Crystal record: BaPtTeS6 (P-31m)

This crystal was modelled from BaPtTeO6 (P312; itself a constructed crystal) by replacing O by S, then rearranging the Te and Pt atoms into a pattern of space group P-31m.

How was it computed?
r2SCAN: meta-GGA DFT (VASP), gave the structure
PBEsol: plane-wave DFT (VASP), relaxed for itself

Computing times, on virtual CPUs of a shared AMD EPYC server
Method | k-points | One run
r2SCAN (VASP) | 6×6×2 | not given
r2SCAN (GPAW) | 6×6×2 | 13 min on 8 CPUs
PBEsol (VASP) | 6×6×2 | not given
MS2 (VASP) | 6×6×2 | not given
MS0 (VASP) | 6×6×2 | not given
HSE06 (VASP) | 3×3×1 | not given
One run is the wall time to compute the 18-atom cell from scratch, at fixed geometry with those k-points, plus any analysis of its bands, orbitals and charges, which differs between methods.

A machine-learned potential finds that this structure, once disturbed, distorts and gains at least 67 meV per atom. The formation energy's elemental references include the S8 molecule. The density of states is a broadened average over interpolated bands, and can be 20% or more from the value at the Fermi level itself.

Where are the atoms?
The crystal is trigonal (P-31m). Its primitive cell in extended XYZ format, in Å:
18
Lattice="6.3242 0 0 -3.1621 5.4769 0 0 0 13.9304" pbc="T T T"
S -0.717 5.397 5.085
S -0.718 5.397 11.787
S 5.102 2.038 5.085
S 5.102 2.036 11.787
S 1.939 3.279 5.085
S 1.94 3.28 11.787
S 4.385 3.279 1.881
S 4.384 3.28 9.108
S 0.717 5.397 1.881
S 0.718 5.397 9.108
S 1.223 2.038 1.881
S 1.222 2.036 9.108
Te 3.162 1.746 3.483
Te 0 3.571 3.483
Pt 3.162 1.746 10.448
Pt 0 3.571 10.448
Ba 3.162 5.397 13.718
Ba 3.162 5.397 7.177

What does the calculation predict?
Formation energy (eV/atom): r2SCAN gives −0.452, PBEsol gives −0.393
Volume per atom (Å³): r2SCAN gives 26.81, PBEsol gives 25.87
Density of states within 0.4 eV of E_F (states/eV per atom): r2SCAN gives 0.63, PBEsol gives 0.63

It has no band gap in r2SCAN, and the states at the Fermi level are mainly S p.

What is known of its stability?
At 0 K, the machine-learned potential PET-OMat-S finds a vibration that is very soft or unstable. In r2SCAN another ordering, of space group P312, lies 98 meV/atom lower.